Relaxed structures from a DFT study of interstitial H at the coincidence interface of Si-terminated CoSi2(111) with Ru(0001)

They can include metastable forms and reference structures, such as a clean host or a free molecule. Learned potentials proposed many of the starting structures, and made any amorphous part.

A periodic cell (Co35HRu52Si70), relaxed in r2SCAN with the first 34 atoms held:
158
Lattice="9.3964 3.255 0 -7.5171 6.51 0 5.6379 -1.085 23.7908" pbc="T T T"
Ru 3.912 2.855 18.976
Ru 2.38 4.944 18.976
Ru 4.955 5.226 18.976
Ru 8.289 0.727 19.127
Ru 1.214 2.445 19.085
Ru 6.659 3.095 19.085
Ru 12.126 3.571 19.127
Ru 7.745 5.472 19.127
Ru 3.374 7.486 19.085
Ru 5.478 0.576 19.239
Ru -0.377 4.727 19.239
Ru 6.146 7.722 19.239
Ru 9.387 3.257 19.702
Si 7.393 1.989 21.032
Si 11.482 2.164 21.032
Si -1.889 5.427 21.043
Si 9.285 5.617 21.032
Si 3.792 1.95 21.06
Si 1.656 5.5 21.06
Si 5.798 5.575 21.06
Co 3.749 4.342 21.362
Co 9.461 1.158 21.522
Co 7.531 4.242 21.522
Co 11.167 4.371 21.522
Co 5.596 1.034 21.928
Co -0.04 4.396 21.928
Co 5.69 7.596 21.928
Si 1.897 3.27 22.482
Si 5.603 3.274 22.482
Si 9.387 3.257 22.494
Si 3.747 6.482 22.482
Si 7.528 0.05 22.628
Si 13.093 3.25 22.628
Si 7.539 6.47 22.628
Si -1.889 5.429 0.127
Si 3.771 2.187 0.172
Si 1.87 5.405 0.174
Si 5.607 5.441 0.173
Si -0.012 2.175 0.365
Si -5.646 5.433 0.366
Si -0.008 8.683 0.365
Co -3.724 4.332 0.976
Co 3.749 4.343 0.963
Co -0.023 4.389 0.977
Co -1.921 7.565 0.976
Co 1.911 1.115 1.079
Co 7.464 4.367 1.078
Co 1.872 7.55 1.077
Si 5.596 3.235 1.788
Si -1.875 3.283 1.82
Si 1.864 3.297 1.788
Si 9.386 3.258 1.816
Si -3.754 6.487 1.819
Si -0.038 6.514 1.82
Si 3.784 6.496 1.786
Si -3.764 4.346 3.311
Si 3.75 4.346 3.291
Si -0.009 4.351 3.312
Si -1.891 7.6 3.312
Si 1.88 1.093 3.363
Si 7.503 4.357 3.363
Si 1.865 7.594 3.362
Co -1.891 3.276 4.117
Co 1.88 3.27 4.08
Co 5.616 3.265 4.081
Co 9.387 3.262 4.097
Co -3.755 6.512 4.115
Co -0.019 6.507 4.116
Co 3.752 6.502 4.079
Si -0.005 2.183 4.832
Si 7.498 2.175 4.831
Si 3.753 8.676 4.827
Si 3.752 2.177 4.885
Si -1.889 5.431 4.905
Si 1.87 5.426 4.884
Si 5.625 5.432 4.883
Si -1.925 3.282 6.409
Si 1.899 3.263 6.377
Si 5.614 3.291 6.377
Si 9.388 3.265 6.377
Si -3.732 6.543 6.408
Si -0.003 6.48 6.408
Si 3.736 6.493 6.375
Co -0.013 2.228 7.117
Co 7.465 2.154 7.115
Co 3.796 8.665 7.11
Co 3.783 2.212 7.222
Co -1.886 5.434 7.235
Co 1.886 5.387 7.219
Co 5.584 5.445 7.22
Si 1.867 1.093 7.825
Si 7.506 4.345 7.83
Si 1.873 7.604 7.821
Si 5.607 1.08 8.025
Si -0.007 4.373 8.024
Si 5.652 7.59 8.023
Si 3.751 4.348 8.072
Si 7.484 2.13 9.358
Si -0.041 2.224 9.358
Si 3.807 8.697 9.352
Si 3.755 2.209 9.51
Si -1.883 5.435 9.497
Si 1.899 5.422 9.505
Si 5.601 5.423 9.506
Co 1.806 1.095 10.049
Co 1.905 7.665 10.041
Co 7.536 4.294 10.06
Co 5.558 1.021 10.47
Co -0.025 4.453 10.469
Co 5.733 7.571 10.461
Co 3.752 4.352 10.626
Si 1.704 3.113 10.929
Si 5.84 3.19 10.932
Si 9.381 3.266 10.946
Si 3.7 6.751 10.936
Si 3.526 0.019 10.963
Si 7.615 6.331 10.954
Si 0.124 6.709 10.969
Ru -1.888 5.429 12.278
Ru 1.36 1.016 12.716
Ru 7.857 3.961 12.745
Ru 1.98 8.064 12.708
Ru 4.813 8.345 12.843
Ru 4.137 1.21 12.902
Ru 6.73 1.446 12.871
Ru -0.251 3.212 12.867
Ru 0.838 5.581 12.916
Ru 6.301 6.233 12.913
Ru 2.543 3.456 13.019
Ru 5.121 3.741 13.021
Ru 3.591 5.82 13.012
H 10.755 2.621 13.567
Ru 2.766 0.255 14.927
Ru 1.12 2.458 14.948
Ru 6.708 3.01 14.941
Ru 9.36 3.268 14.891
Ru 7.805 5.511 14.917
Ru 0.699 7.253 14.925
Ru 3.426 7.546 14.948
Ru 5.503 0.452 14.951
Ru 3.918 2.699 15.027
Ru -0.495 4.761 14.961
Ru 2.251 5.015 15.027
Ru 5.082 5.315 15.028
Ru 6.247 7.807 14.961
Ru 9.506 1.72 17.044
Ru 2.415 3.378 16.967
Ru 5.253 3.672 16.964
Ru 7.993 3.92 17.046
Ru 10.659 4.132 17.043
Ru 3.577 5.984 16.971
Ru 4.073 1.118 17.056
Ru 6.79 1.421 17.079
Ru -0.304 3.166 17.08
Ru -1.888 5.428 17.129
Ru 0.796 5.673 17.056
Ru 6.38 6.235 17.054
Ru 4.757 8.438 17.081

A periodic cell (Co35HRu52Si70), relaxed in r2SCAN with the first 34 atoms held:
158
Lattice="9.3964 3.255 0 -7.5171 6.51 0 5.6379 -1.085 23.7908" pbc="T T T"
Ru 3.912 2.855 18.976
Ru 2.38 4.944 18.976
Ru 4.955 5.226 18.976
Ru 8.289 0.727 19.127
Ru 1.214 2.445 19.085
Ru 6.659 3.095 19.085
Ru 12.126 3.571 19.127
Ru 7.745 5.472 19.127
Ru 3.374 7.486 19.085
Ru 5.478 0.576 19.239
Ru -0.377 4.727 19.239
Ru 6.146 7.722 19.239
Ru 9.387 3.257 19.702
Si 7.393 1.989 21.032
Si 11.482 2.164 21.032
Si -1.889 5.427 21.043
Si 9.285 5.617 21.032
Si 3.792 1.95 21.06
Si 1.656 5.5 21.06
Si 5.798 5.575 21.06
Co 3.749 4.342 21.362
Co 9.461 1.158 21.522
Co 7.531 4.242 21.522
Co 11.167 4.371 21.522
Co 5.596 1.034 21.928
Co -0.04 4.396 21.928
Co 5.69 7.596 21.928
Si 1.897 3.27 22.482
Si 5.603 3.274 22.482
Si 9.387 3.257 22.494
Si 3.747 6.482 22.482
Si 7.528 0.05 22.628
Si 13.093 3.25 22.628
Si 7.539 6.47 22.628
Si -1.89 5.429 0.127
Si 3.77 2.186 0.173
Si 1.869 5.404 0.174
Si 5.607 5.441 0.173
Si -0.013 2.175 0.365
Si -5.648 5.433 0.366
Si -0.009 8.682 0.365
Co -3.725 4.332 0.976
Co 3.748 4.342 0.964
Co -0.025 4.388 0.977
Co -1.922 7.565 0.977
Co 1.91 1.115 1.079
Co 7.463 4.366 1.079
Co 1.87 7.55 1.078
Si 5.595 3.234 1.788
Si -1.877 3.282 1.821
Si 1.863 3.297 1.787
Si 9.384 3.258 1.817
Si -3.756 6.486 1.819
Si -0.04 6.513 1.821
Si 3.783 6.496 1.787
Si -3.767 4.345 3.312
Si 3.747 4.345 3.292
Si -0.012 4.351 3.312
Si -1.895 7.599 3.313
Si 1.877 1.091 3.364
Si 7.501 4.356 3.364
Si 1.862 7.593 3.363
Co -1.894 3.275 4.118
Co 1.876 3.269 4.08
Co 5.613 3.264 4.082
Co 9.383 3.26 4.098
Co -3.759 6.511 4.116
Co -0.023 6.506 4.118
Co 3.749 6.501 4.079
Si -0.008 2.182 4.834
Si 7.494 2.174 4.834
Si 3.749 8.675 4.832
Si 3.749 2.176 4.884
Si -1.893 5.43 4.905
Si 1.866 5.425 4.884
Si 5.621 5.431 4.884
Si -1.929 3.279 6.41
Si 1.893 3.262 6.376
Si 5.61 3.288 6.378
Si 9.382 3.263 6.379
Si -3.74 6.54 6.41
Si -0.008 6.479 6.41
Si 3.732 6.494 6.375
Co -0.017 2.224 7.119
Co 7.462 2.152 7.12
Co 3.786 8.665 7.116
Co 3.775 2.21 7.22
Co -1.893 5.433 7.235
Co 1.881 5.388 7.218
Co 5.58 5.442 7.22
Si 1.862 1.093 7.829
Si 7.501 4.343 7.835
Si 1.867 7.601 7.831
Si 5.602 1.08 8.023
Si -0.012 4.37 8.02
Si 5.643 7.589 8.021
Si 3.745 4.346 8.069
Si 7.481 2.132 9.363
Si -0.048 2.222 9.362
Si 3.791 8.692 9.357
Si 3.744 2.209 9.506
Si -1.892 5.432 9.496
Si 1.893 5.417 9.504
Si 5.594 5.42 9.506
Co 1.797 1.093 10.057
Co 7.529 4.297 10.066
Co 1.894 7.655 10.058
Co 5.549 1.027 10.459
Co -0.027 4.443 10.455
Co 5.713 7.573 10.455
Co 3.745 4.349 10.628
Si 3.521 0.018 10.942
Si 1.7 3.113 10.928
Si 5.831 3.191 10.929
Si 9.378 3.26 10.944
Si 3.694 6.739 10.931
Si 7.606 6.336 10.953
Si 0.101 6.697 10.955
Ru -1.869 5.421 12.233
Ru 1.341 0.965 12.749
Ru 7.875 3.954 12.759
Ru 2.019 8.107 12.751
Ru 4.745 8.354 12.845
Ru 4.117 1.222 12.883
Ru 6.735 1.457 12.858
Ru -0.245 3.212 12.862
Ru 0.841 5.59 12.903
Ru 6.289 6.224 12.902
Ru 2.541 3.456 13.015
Ru 5.118 3.743 13.018
Ru 3.585 5.828 13.016
H -3.101 6 13.625
Ru 2.721 0.25 14.926
Ru 1.119 2.446 14.937
Ru 6.703 3.009 14.941
Ru 9.389 3.255 14.868
Ru 7.8 5.523 14.914
Ru 0.703 7.262 14.913
Ru 3.419 7.562 14.942
Ru 5.532 0.473 14.977
Ru 3.917 2.706 15.03
Ru -0.485 4.76 14.96
Ru 2.244 5.013 15.026
Ru 5.085 5.311 15.03
Ru 6.24 7.783 14.973
Ru 9.505 1.719 17.04
Ru 2.413 3.376 16.966
Ru 5.252 3.673 16.966
Ru 7.992 3.923 17.036
Ru 10.655 4.13 17.041
Ru 3.576 5.983 16.968
Ru 4.068 1.12 17.058
Ru 6.798 1.427 17.082
Ru -0.301 3.163 17.079
Ru -1.886 5.427 17.128
Ru 0.797 5.676 17.055
Ru 6.378 6.232 17.059
Ru 4.751 8.441 17.082

A periodic cell (Co35HRu52Si70), relaxed in r2SCAN with the first 34 atoms held:
158
Lattice="9.3964 3.255 0 -7.5171 6.51 0 5.6379 -1.085 23.7908" pbc="T T T"
Ru 3.912 2.855 18.976
Ru 2.38 4.944 18.976
Ru 4.955 5.226 18.976
Ru 8.289 0.727 19.127
Ru 1.214 2.445 19.085
Ru 6.659 3.095 19.085
Ru 12.126 3.571 19.127
Ru 7.745 5.472 19.127
Ru 3.374 7.486 19.085
Ru 5.478 0.576 19.239
Ru -0.377 4.727 19.239
Ru 6.146 7.722 19.239
Ru 9.387 3.257 19.702
Si 7.393 1.989 21.032
Si 11.482 2.164 21.032
Si -1.889 5.427 21.043
Si 9.285 5.617 21.032
Si 3.792 1.95 21.06
Si 1.656 5.5 21.06
Si 5.798 5.575 21.06
Co 3.749 4.342 21.362
Co 9.461 1.158 21.522
Co 7.531 4.242 21.522
Co 11.167 4.371 21.522
Co 5.596 1.034 21.928
Co -0.04 4.396 21.928
Co 5.69 7.596 21.928
Si 1.897 3.27 22.482
Si 5.603 3.274 22.482
Si 9.387 3.257 22.494
Si 3.747 6.482 22.482
Si 7.528 0.05 22.628
Si 13.093 3.25 22.628
Si 7.539 6.47 22.628
Si -1.889 5.427 0.128
Si 3.771 2.185 0.173
Si 1.87 5.403 0.174
Si 5.608 5.439 0.173
Si -0.012 2.173 0.366
Si -5.646 5.43 0.366
Si -0.008 8.68 0.366
Co -3.724 4.329 0.977
Co 3.749 4.34 0.964
Co -0.023 4.387 0.977
Co -1.921 7.563 0.977
Co 1.911 1.112 1.079
Co 7.465 4.364 1.079
Co 1.872 7.548 1.079
Si 5.597 3.232 1.788
Si -1.875 3.28 1.82
Si 1.864 3.294 1.787
Si 9.386 3.255 1.818
Si -3.754 6.484 1.819
Si -0.038 6.511 1.821
Si 3.784 6.493 1.788
Si -3.764 4.34 3.313
Si -0.009 4.346 3.312
Si 3.751 4.341 3.292
Si -1.891 7.595 3.313
Si 1.88 1.087 3.364
Si 7.505 4.351 3.364
Si 1.865 7.588 3.364
Co -1.891 3.269 4.117
Co 1.88 3.265 4.079
Co 5.618 3.26 4.082
Co 9.388 3.255 4.1
Co -3.755 6.506 4.115
Co -0.019 6.501 4.118
Co 3.752 6.496 4.081
Si -0.004 2.177 4.833
Si 7.498 2.168 4.835
Si 3.754 8.669 4.835
Si 3.753 2.171 4.883
Si -1.89 5.424 4.906
Si 1.869 5.42 4.886
Si 5.625 5.426 4.885
Si -1.922 3.272 6.409
Si 1.899 3.256 6.375
Si 5.618 3.282 6.378
Si 9.389 3.253 6.381
Si -3.735 6.534 6.409
Si -0.004 6.471 6.411
Si 3.736 6.486 6.378
Co 7.467 2.141 7.122
Co -0.009 2.217 7.117
Co 3.794 8.656 7.12
Co 3.783 2.205 7.217
Co -1.889 5.425 7.235
Co 1.883 5.38 7.222
Co 5.586 5.436 7.221
Si 1.87 1.086 7.828
Si 7.509 4.334 7.829
Si 1.873 7.593 7.838
Si 5.607 1.07 8.026
Si -0.01 4.36 8.022
Si 5.649 7.581 8.025
Si 3.749 4.341 8.068
Si 7.49 2.118 9.366
Si -0.04 2.21 9.36
Si 3.8 8.687 9.362
Si 3.756 2.204 9.503
Si -1.891 5.419 9.496
Si 1.893 5.404 9.507
Si 5.604 5.413 9.506
Co 1.823 1.095 10.054
Co 7.537 4.279 10.055
Co 1.902 7.641 10.069
Co 5.546 1.01 10.463
Co -0.039 4.425 10.464
Co 5.728 7.56 10.471
Co 3.746 4.346 10.628
Si 1.704 3.109 10.932
Si 5.818 3.187 10.916
Si 9.42 3.278 10.918
Si 0.088 6.67 10.947
Si 3.708 6.726 10.928
Si 3.533 0.002 10.957
Si 7.605 6.301 10.97
H 8.045 2.332 12.296
Ru -1.894 5.426 12.283
Ru 7.865 4.039 12.731
Ru 2.08 8.084 12.741
Ru 1.354 0.972 12.752
Ru 4.104 1.188 12.915
Ru 6.675 1.396 12.868
Ru -0.247 3.211 12.872
Ru 0.842 5.58 12.899
Ru 6.276 6.247 12.92
Ru 4.769 8.373 12.871
Ru 2.541 3.456 13.021
Ru 5.11 3.742 13.01
Ru 3.582 5.83 13.019
Ru 2.736 0.245 14.921
Ru 1.119 2.447 14.942
Ru 6.703 3.016 14.934
Ru 9.389 3.262 14.875
Ru 7.799 5.527 14.929
Ru 0.709 7.255 14.917
Ru 5.494 0.447 14.973
Ru 3.926 2.7 15.027
Ru -0.493 4.77 14.953
Ru 2.241 5.015 15.029
Ru 5.079 5.304 15.028
Ru 3.429 7.566 14.95
Ru 6.237 7.812 14.963
Ru 9.505 1.721 17.043
Ru 2.416 3.375 16.965
Ru 5.257 3.669 16.966
Ru 7.991 3.922 17.04
Ru 10.654 4.129 17.042
Ru 3.576 5.982 16.968
Ru 4.068 1.118 17.058
Ru 6.791 1.424 17.077
Ru -0.303 3.169 17.078
Ru -1.888 5.426 17.13
Ru 0.793 5.676 17.054
Ru 6.374 6.235 17.056
Ru 4.753 8.441 17.08

A periodic cell (Co35HRu52Si70), relaxed in r2SCAN with the first 34 atoms held:
158
Lattice="9.3964 3.255 0 -7.5171 6.51 0 5.6379 -1.085 23.7908" pbc="T T T"
Ru 3.912 2.855 18.976
Ru 2.38 4.944 18.976
Ru 4.955 5.226 18.976
Ru 8.289 0.727 19.127
Ru 1.214 2.445 19.085
Ru 6.659 3.095 19.085
Ru 12.126 3.571 19.127
Ru 7.745 5.472 19.127
Ru 3.374 7.486 19.085
Ru 5.478 0.576 19.239
Ru -0.377 4.727 19.239
Ru 6.146 7.722 19.239
Ru 9.387 3.257 19.702
Si 7.393 1.989 21.032
Si 11.482 2.164 21.032
Si -1.889 5.427 21.043
Si 9.285 5.617 21.032
Si 3.792 1.95 21.06
Si 1.656 5.5 21.06
Si 5.798 5.575 21.06
Co 3.749 4.342 21.362
Co 9.461 1.158 21.522
Co 7.531 4.242 21.522
Co 11.167 4.371 21.522
Co 5.596 1.034 21.928
Co -0.04 4.396 21.928
Co 5.69 7.596 21.928
Si 1.897 3.27 22.482
Si 5.603 3.274 22.482
Si 9.387 3.257 22.494
Si 3.747 6.482 22.482
Si 7.528 0.05 22.628
Si 13.093 3.25 22.628
Si 7.539 6.47 22.628
Si -1.888 5.429 0.127
Si 3.772 2.187 0.172
Si 1.872 5.405 0.173
Si 5.609 5.442 0.173
Si -0.01 2.176 0.365
Si -5.644 5.433 0.366
Si -0.005 8.683 0.365
Co -3.722 4.332 0.975
Co 3.751 4.344 0.962
Co -0.022 4.389 0.975
Co -1.919 7.566 0.975
Co 1.913 1.115 1.078
Co 7.467 4.367 1.078
Co 1.874 7.551 1.077
Si 5.598 3.235 1.785
Si -1.872 3.284 1.818
Si 1.867 3.298 1.784
Si 9.389 3.259 1.815
Si -3.752 6.487 1.816
Si -0.036 6.514 1.818
Si 3.787 6.497 1.786
Si -3.76 4.346 3.31
Si 3.755 4.347 3.29
Si -0.005 4.352 3.309
Si -1.888 7.601 3.31
Si 1.884 1.093 3.362
Si 7.51 4.358 3.362
Si 1.87 7.595 3.362
Co -1.886 3.277 4.114
Co 1.885 3.271 4.076
Co 5.622 3.267 4.077
Co 9.392 3.262 4.096
Co -3.751 6.512 4.112
Co -0.015 6.508 4.114
Co 3.757 6.503 4.079
Si 0 2.185 4.829
Si 7.503 2.175 4.829
Si 3.758 8.676 4.831
Si 3.758 2.178 4.879
Si -1.885 5.432 4.903
Si 1.874 5.427 4.881
Si 5.63 5.433 4.881
Si -1.917 3.285 6.406
Si 1.907 3.266 6.371
Si 5.621 3.291 6.373
Si 9.395 3.266 6.376
Si -3.73 6.543 6.404
Si 0.001 6.481 6.405
Si 3.742 6.495 6.375
Co -0.002 2.232 7.112
Co 7.473 2.152 7.113
Co 3.799 8.667 7.117
Co 3.788 2.212 7.211
Co -1.884 5.437 7.234
Co 1.889 5.39 7.216
Co 5.593 5.446 7.216
Si 1.874 1.096 7.827
Si 7.517 4.346 7.819
Si 1.88 7.603 7.828
Si 5.614 1.083 8.021
Si -0.005 4.377 8.02
Si 5.655 7.591 8.022
Si 3.757 4.35 8.063
Si 7.502 2.129 9.352
Si -0.035 2.231 9.352
Si 3.805 8.695 9.359
Si 3.759 2.208 9.486
Si -1.888 5.439 9.496
Si 1.899 5.423 9.501
Si 5.614 5.425 9.501
Co 7.562 4.3 10.043
Co 1.81 1.099 10.056
Co 1.909 7.659 10.058
Co 5.564 1.028 10.473
Co -0.036 4.457 10.465
Co 5.73 7.574 10.465
Co 3.758 4.36 10.596
Si 3.538 0.016 10.939
Si 1.689 3.126 10.907
Si 5.892 3.203 10.917
Si 9.395 3.264 10.947
Si 3.708 6.745 10.94
Si 7.611 6.325 10.961
Si 0.121 6.708 10.968
H 3.883 2.757 12.175
Ru -1.883 5.424 12.287
Ru 7.868 3.956 12.749
Ru 2.018 8.105 12.749
Ru 1.338 0.947 12.769
Ru 4.123 1.111 12.926
Ru 6.731 1.44 12.873
Ru -0.25 3.21 12.868
Ru 0.836 5.586 12.915
Ru 6.272 6.235 12.91
Ru 4.773 8.379 12.867
Ru 2.482 3.466 13.013
Ru 5.146 3.752 13.001
Ru 3.579 5.829 13.021
Ru 2.732 0.236 14.93
Ru 1.11 2.442 14.945
Ru 6.702 3.007 14.941
Ru 9.381 3.252 14.873
Ru 7.796 5.519 14.915
Ru 0.705 7.26 14.919
Ru 3.423 7.564 14.938
Ru 5.522 0.452 14.984
Ru 3.916 2.699 15.028
Ru -0.501 4.759 14.958
Ru 2.242 5.017 15.038
Ru 5.076 5.308 15.03
Ru 6.236 7.809 14.957
Ru 9.506 1.719 17.042
Ru 2.412 3.373 16.967
Ru 5.25 3.669 16.965
Ru 7.988 3.921 17.037
Ru 10.65 4.127 17.05
Ru 3.576 5.985 16.97
Ru 4.071 1.118 17.058
Ru 6.796 1.427 17.083
Ru -0.306 3.164 17.079
Ru -1.891 5.423 17.127
Ru 0.791 5.673 17.056
Ru 6.375 6.234 17.053
Ru 4.752 8.438 17.08

A periodic cell (Co35HRu52Si70), relaxed in r2SCAN with the first 34 atoms held:
158
Lattice="9.3964 3.255 0 -7.5171 6.51 0 5.6379 -1.085 23.7908" pbc="T T T"
Ru 3.912 2.855 18.976
Ru 2.38 4.944 18.976
Ru 4.955 5.226 18.976
Ru 8.289 0.727 19.127
Ru 1.214 2.445 19.085
Ru 6.659 3.095 19.085
Ru 12.126 3.571 19.127
Ru 7.745 5.472 19.127
Ru 3.374 7.486 19.085
Ru 5.478 0.576 19.239
Ru -0.377 4.727 19.239
Ru 6.146 7.722 19.239
Ru 9.387 3.257 19.702
Si 7.393 1.989 21.032
Si 11.482 2.164 21.032
Si -1.889 5.427 21.043
Si 9.285 5.617 21.032
Si 3.792 1.95 21.06
Si 1.656 5.5 21.06
Si 5.798 5.575 21.06
Co 3.749 4.342 21.362
Co 9.461 1.158 21.522
Co 7.531 4.242 21.522
Co 11.167 4.371 21.522
Co 5.596 1.034 21.928
Co -0.04 4.396 21.928
Co 5.69 7.596 21.928
Si 1.897 3.27 22.482
Si 5.603 3.274 22.482
Si 9.387 3.257 22.494
Si 3.747 6.482 22.482
Si 7.528 0.05 22.628
Si 13.093 3.25 22.628
Si 7.539 6.47 22.628
Si -1.889 5.428 0.126
Si 3.77 2.186 0.171
Si 1.87 5.404 0.172
Si 5.607 5.44 0.172
Si -0.012 2.174 0.364
Si -5.647 5.431 0.365
Si -0.008 8.682 0.364
Co -3.724 4.33 0.973
Co 3.748 4.342 0.962
Co -0.023 4.388 0.974
Co -1.922 7.564 0.974
Co 1.91 1.113 1.077
Co 7.465 4.365 1.077
Co 1.871 7.55 1.076
Si 5.596 3.233 1.783
Si -1.875 3.282 1.815
Si 1.863 3.296 1.783
Si 9.386 3.257 1.815
Si -3.755 6.484 1.813
Si -0.039 6.513 1.815
Si 3.784 6.495 1.782
Si -3.765 4.341 3.307
Si -0.009 4.349 3.307
Si 3.749 4.343 3.289
Si -1.894 7.597 3.307
Si 1.878 1.088 3.361
Si 7.504 4.354 3.361
Si 1.863 7.592 3.36
Co -1.89 3.273 4.109
Co 1.879 3.266 4.074
Co 5.616 3.262 4.075
Co 9.386 3.258 4.096
Co -3.757 6.506 4.107
Co -0.023 6.505 4.109
Co 3.75 6.5 4.073
Si -0.006 2.181 4.83
Si 7.496 2.171 4.829
Si 3.752 8.672 4.829
Si 3.751 2.172 4.872
Si -1.891 5.428 4.9
Si 1.867 5.423 4.872
Si 5.625 5.429 4.872
Si -1.919 3.279 6.399
Si 1.898 3.259 6.369
Si 5.613 3.287 6.371
Si 9.386 3.26 6.376
Si -3.738 6.531 6.398
Si -0.011 6.48 6.399
Si 3.733 6.489 6.369
Co 7.463 2.149 7.115
Co -0.01 2.222 7.116
Co 3.79 8.659 7.114
Co 3.78 2.197 7.2
Co -1.89 5.429 7.231
Co 1.874 5.388 7.2
Co 5.591 5.445 7.2
Si 1.868 1.088 7.824
Si 7.505 4.341 7.824
Si 1.87 7.597 7.823
Si 5.606 1.074 8.017
Si 3.748 4.343 8.032
Si -0.011 4.367 8.016
Si 5.649 7.586 8.016
Si 7.483 2.123 9.356
Si -0.044 2.219 9.356
Si 3.803 8.689 9.355
Si 3.748 2.188 9.479
Si -1.89 5.429 9.493
Si 1.881 5.423 9.477
Si 5.615 5.423 9.478
Co 1.803 1.082 10.054
Co 7.543 4.291 10.054
Co 1.895 7.659 10.053
Co 5.55 1.014 10.466
Co 3.748 4.345 10.479
Co -0.035 4.447 10.466
Co 5.728 7.567 10.466
Si 1.686 3.1 10.914
Si 5.853 3.179 10.913
Si 3.7 6.75 10.912
Si 3.528 0.012 10.963
Si 9.384 3.257 10.957
Si 7.607 6.32 10.963
Si 0.109 6.697 10.964
H 3.748 4.341 12.116
Ru -1.891 5.43 12.283
Ru 1.355 0.961 12.756
Ru 7.87 3.962 12.755
Ru 2.016 8.103 12.755
Ru 4.125 1.192 12.915
Ru 6.724 1.446 12.867
Ru -0.25 3.214 12.867
Ru 0.831 5.588 12.916
Ru 6.288 6.245 12.917
Ru 4.768 8.367 12.867
Ru 2.482 3.42 13.03
Ru 5.179 3.709 13.029
Ru 3.581 5.898 13.029
Ru 2.744 0.243 14.919
Ru 1.112 2.442 14.947
Ru 6.712 3.006 14.946
Ru 9.386 3.256 14.874
Ru 7.801 5.52 14.92
Ru 0.702 7.26 14.92
Ru 3.423 7.576 14.945
Ru 5.508 0.451 14.958
Ru 3.919 2.704 15.034
Ru -0.499 4.763 14.961
Ru 2.248 5.012 15.036
Ru 5.08 5.307 15.036
Ru 6.238 7.812 14.959
Ru 9.505 1.722 17.045
Ru 2.413 3.373 16.97
Ru 5.255 3.671 16.969
Ru 7.994 3.922 17.044
Ru 10.656 4.128 17.046
Ru 3.576 5.986 16.97
Ru 4.072 1.117 17.056
Ru 6.793 1.422 17.081
Ru -0.304 3.166 17.081
Ru -1.89 5.428 17.128
Ru 0.793 5.674 17.055
Ru 6.378 6.236 17.055
Ru 4.754 8.441 17.081
